Relaxed structures: R-3c Ga2O3(0001) on F-43m GaSb(111)A

3 cells of Ga2O3(0001) on 4 of GaSb(111)A, with [1-100] along [10-1]; the film is strained by +0.1% and +0.1% in the plane and +0.0% along its normal. The learned potential PET-MAD placed the film on the substrate, for up to three pairs of terminations. DFT then relaxed up to 6 Å on each side of the interface, with the rest of the substrate held and the rest of the film rigid, and the same atoms of each slab alone.

The strained slab of R-3c Ga2O3(0001) alone (48 Ga and 72 O atoms), relaxed in r2SCAN+rVV10:
120
Lattice="8.6404 0 0 -4.3202 7.4828 0 0 0 30.24" pbc="T T F"
Ga 0.128 0.106 7.192
Ga 4.448 2.601 7.192
Ga 0.127 5.095 7.192
O 2.947 1.663 7.284
O 6.011 1.77 7.283
O 0.065 1.875 7.284
O -1.373 4.157 7.284
O 1.69 4.264 7.283
O 4.386 4.369 7.284
O 2.947 6.652 7.283
O -2.63 6.758 7.283
O 0.065 6.864 7.284
Ga 5.888 0.106 8.167
Ga 1.568 2.601 8.167
Ga -2.753 5.095 8.167
Ga 3.007 0.106 8.521
Ga -1.313 2.601 8.521
Ga 3.008 5.095 8.521
O 4.549 0.876 9.516
O 7.224 0.882 9.517
O 1.57 1.056 9.517
O 0.229 3.37 9.517
O 2.904 3.376 9.517
O 5.89 3.55 9.517
O -1.416 5.87 9.517
O 4.549 5.864 9.517
O 1.571 6.045 9.517
Ga 0.128 0.106 10.385
Ga 4.447 2.6 10.384
Ga 0.128 5.095 10.384
Ga 5.888 0.107 10.932
Ga 1.568 2.601 10.932
Ga -2.752 5.095 10.932
O 0.135 1.625 11.768
O 3.13 1.848 11.768
O 5.759 1.837 11.768
O 4.455 4.118 11.767
O -1.19 4.342 11.768
O 1.439 4.33 11.768
O 0.135 6.613 11.768
O -2.881 6.825 11.768
O 3.13 6.837 11.768
Ga 3.008 0.107 12.587
Ga -1.312 2.601 12.587
Ga 3.008 5.095 12.587
Ga 0.129 0.107 13.174
Ga 4.449 2.601 13.174
Ga 0.129 5.096 13.174
O 1.697 0.864 13.998
O 4.319 0.865 13.999
O 7.33 1.086 14
O -0.001 3.359 13.999
O 6.017 3.358 13.998
O 3.009 3.58 14
O 1.697 5.853 13.998
O 4.319 5.854 13.999
O -1.311 6.075 14
Ga 5.888 0.108 14.823
Ga 1.568 2.602 14.823
Ga -2.753 5.096 14.823
Ga 3.008 0.107 15.413
Ga -1.313 2.602 15.413
Ga 3.007 5.096 15.413
O 5.888 1.623 16.236
O 0.256 1.844 16.236
O 2.879 1.844 16.239
O 1.567 4.117 16.236
O -1.441 4.338 16.239
O 4.576 4.338 16.236
O -2.753 6.612 16.236
O 0.256 6.833 16.236
O 2.879 6.832 16.239
Ga 0.128 0.107 17.062
Ga 4.448 2.601 17.062
Ga 0.128 5.095 17.062
Ga 5.889 0.107 17.649
Ga 1.569 2.601 17.649
Ga -2.752 5.096 17.649
O 1.439 0.865 18.474
O 7.457 0.864 18.473
O 4.45 1.086 18.474
O 3.137 3.358 18.473
O 5.759 3.359 18.474
O 0.129 3.58 18.474
O -1.183 5.853 18.473
O 1.439 5.854 18.474
O 4.45 6.075 18.474
Ga 3.008 0.108 19.304
Ga -1.313 2.602 19.304
Ga 3.007 5.096 19.304
Ga 0.127 0.107 19.868
Ga 4.447 2.601 19.868
Ga 0.127 5.096 19.868
O 3.002 1.649 20.723
O 0.026 1.834 20.725
O 5.995 1.826 20.723
O -1.318 4.143 20.723
O 1.675 4.32 20.723
O 4.346 4.328 20.725
O 3.002 6.637 20.723
O -2.645 6.814 20.723
O 0.026 6.822 20.725
Ga 5.888 0.106 21.721
Ga 1.568 2.6 21.721
Ga -2.752 5.095 21.721
Ga 3.009 0.105 22.074
Ga -1.312 2.6 22.074
Ga 3.009 5.094 22.074
O 4.51 0.833 22.961
O 7.207 0.935 22.962
O 1.629 1.044 22.962
O 0.19 3.327 22.961
O 2.886 3.429 22.962
O 5.949 3.538 22.962
O 4.51 5.821 22.961
O -1.434 5.924 22.962
O 1.629 6.032 22.962
Ga 0.129 0.107 23.094
Ga 4.449 2.601 23.094
Ga 0.129 5.095 23.094

The interface (76 Ga, 72 O and 28 Sb atoms), relaxed in r2SCAN+rVV10:
176
Lattice="8.6404 0 0 -4.3202 7.4828 0 0 0 56" pbc="T T F"
Sb 4.328 2.41 7.185
Sb -2.087 6.268 7.191
Sb 2.109 6.266 7.196
Ga 2.681 4.026 8.414
Ga 5.975 4.029 8.413
Ga 4.331 6.895 8.415
Ga 0.008 7.478 8.388
Sb 0.008 0.006 11.008
Sb -2.148 3.733 11.008
Sb 2.162 3.735 11.009
Sb 0.007 7.478 11.035
Ga 2.177 1.242 11.903
Ga 6.477 1.24 11.902
Ga 0.006 4.994 11.902
Ga 4.328 4.988 11.917
Sb 2.16 1.247 14.56
Sb 6.48 1.247 14.56
Sb 0 4.989 14.56
Sb 4.32 4.989 14.56
Ga 0 2.494 15.442
Ga 4.32 2.494 15.442
Ga -2.16 6.236 15.442
Ga 2.16 6.236 15.442
Sb 0 2.494 18.087
Sb 4.32 2.494 18.087
Sb -2.16 6.236 18.087
Sb 2.16 6.236 18.087
Ga 0 0 18.969
Ga 4.32 0 18.969
Ga -2.16 3.741 18.969
Ga 2.16 3.741 18.969
Sb 0 0 21.615
Sb 4.32 0 21.615
Sb -2.16 3.741 21.615
Sb 2.16 3.741 21.615
Ga 2.16 1.247 22.497
Ga 6.48 1.247 22.497
Ga 0 4.989 22.497
Ga 4.32 4.989 22.497
Sb 2.16 1.247 25.142
Sb 6.48 1.247 25.142
Sb 0 4.989 25.142
Sb 4.32 4.989 25.142
Ga -0.004 2.465 26.028
Ga 4.347 2.507 26.035
Ga -2.161 6.237 26.014
Ga 2.134 6.252 26.038
Sb -2.161 6.269 28.645
Sb -0.015 2.199 28.679
Sb 4.579 2.654 28.686
Sb 1.882 6.338 28.687
Ga 2.149 3.706 28.915
Ga 4.038 0.285 29.745
Ga -1.776 3.886 29.727
Ga 4.21 7.095 29.728
Sb 2.148 3.744 31.697
Ga 3.674 0.845 32.119
Ga -1.129 3.885 32.114
Ga 3.907 6.522 32.113
O 3.547 2.808 32.681
O 0.635 3.009 32.681
O 2.268 5.426 32.677
O 2.111 0.364 33.024
O 5.104 5.407 33.022
O -0.76 5.477 33.023
O 5.145 0.371 33.093
O 7.899 0.544 33.096
O 6.37 2.845 33.091
Ga 0.747 1.386 33.798
Ga 4.899 3.715 33.796
Ga 0.809 6.143 33.795
Ga 6.471 1.254 34.151
Ga -2.168 6.243 34.165
O -0.574 2.026 35.228
O 2.068 1.992 35.229
O 5.005 2.246 35.227
O 3.716 4.553 35.227
O 0.673 4.697 35.226
O 2.024 6.969 35.227
O -2.338 4.561 35.279
O -0.627 6.935 35.279
O -3.539 7.228 35.28
Ga 2.153 3.748 35.619
Ga 3.653 1.169 35.99
Ga -0.831 3.736 35.99
Ga 3.633 6.336 35.989
Ga 0.716 1.186 36.626
Ga 5.089 3.782 36.625
Ga 0.654 6.272 36.624
O 3.551 2.845 37.375
O 0.673 2.987 37.377
O 2.235 5.406 37.375
O 7.897 0.257 37.497
O 2.301 0.513 37.511
O 4.901 0.516 37.496
O 6.622 2.982 37.496
O -0.721 5.235 37.511
O 4.88 5.492 37.51
Ga 6.474 1.251 38.305
Ga 2.154 3.746 38.305
Ga -2.167 6.24 38.305
Ga 3.594 1.252 38.893
Ga -0.726 3.746 38.893
Ga 3.594 6.24 38.893
O -0.856 2.01 39.718
O 5.162 2.009 39.717
O 2.155 2.231 39.718
O 0.842 4.503 39.717
O 3.465 4.504 39.718
O -2.165 4.725 39.718
O -3.478 6.997 39.717
O -0.855 6.998 39.718
O 2.155 7.22 39.718
Ga 0.713 1.252 40.542
Ga 5.033 3.747 40.542
Ga 0.713 6.241 40.542
Ga 6.473 1.252 41.131
Ga 2.153 3.746 41.131
Ga -2.167 6.241 41.131
O 5.033 0.274 41.955
O 2.024 0.494 41.957
O 8.041 0.495 41.955
O 0.713 2.768 41.955
O 3.721 2.989 41.955
O 6.345 2.988 41.957
O 5.033 5.262 41.955
O -0.599 5.483 41.955
O 2.024 5.483 41.957
Ga 3.594 1.251 42.78
Ga -0.727 3.746 42.78
Ga 3.594 6.24 42.78
Ga 0.714 1.252 43.368
Ga 5.034 3.746 43.368
Ga 0.714 6.24 43.368
O 2.282 2.009 44.192
O 4.905 2.01 44.193
O -0.725 2.231 44.193
O -2.038 4.503 44.192
O 0.585 4.504 44.193
O 3.595 4.725 44.193
O -3.736 6.998 44.193
O 2.282 6.997 44.192
O -0.725 7.22 44.193
Ga 6.473 1.252 45.023
Ga 2.153 3.747 45.023
Ga -2.167 6.241 45.023
Ga 3.593 1.252 45.587
Ga -0.727 3.746 45.587
Ga 3.593 6.24 45.587
O 2.148 0.299 46.441
O 5.141 0.476 46.442
O 7.812 0.484 46.444
O 6.468 2.793 46.441
O 0.821 2.97 46.442
O 3.492 2.979 46.444
O 2.148 5.288 46.441
O -0.828 5.473 46.444
O 5.141 5.465 46.442
Ga 0.713 1.251 47.439
Ga 5.034 3.745 47.439
Ga 0.713 6.239 47.439
Ga 6.474 1.25 47.793
Ga 2.154 3.745 47.793
Ga -2.166 6.239 47.793
O -0.664 1.978 48.679
O 2.032 2.08 48.681
O 5.094 2.189 48.681
O 3.656 4.472 48.679
O -2.288 4.574 48.681
O 0.774 4.683 48.681
O -0.664 6.966 48.679
O 2.032 7.069 48.681
O -3.546 7.177 48.681
Ga 3.595 1.252 48.813
Ga -0.726 3.746 48.813
Ga 3.595 6.24 48.813
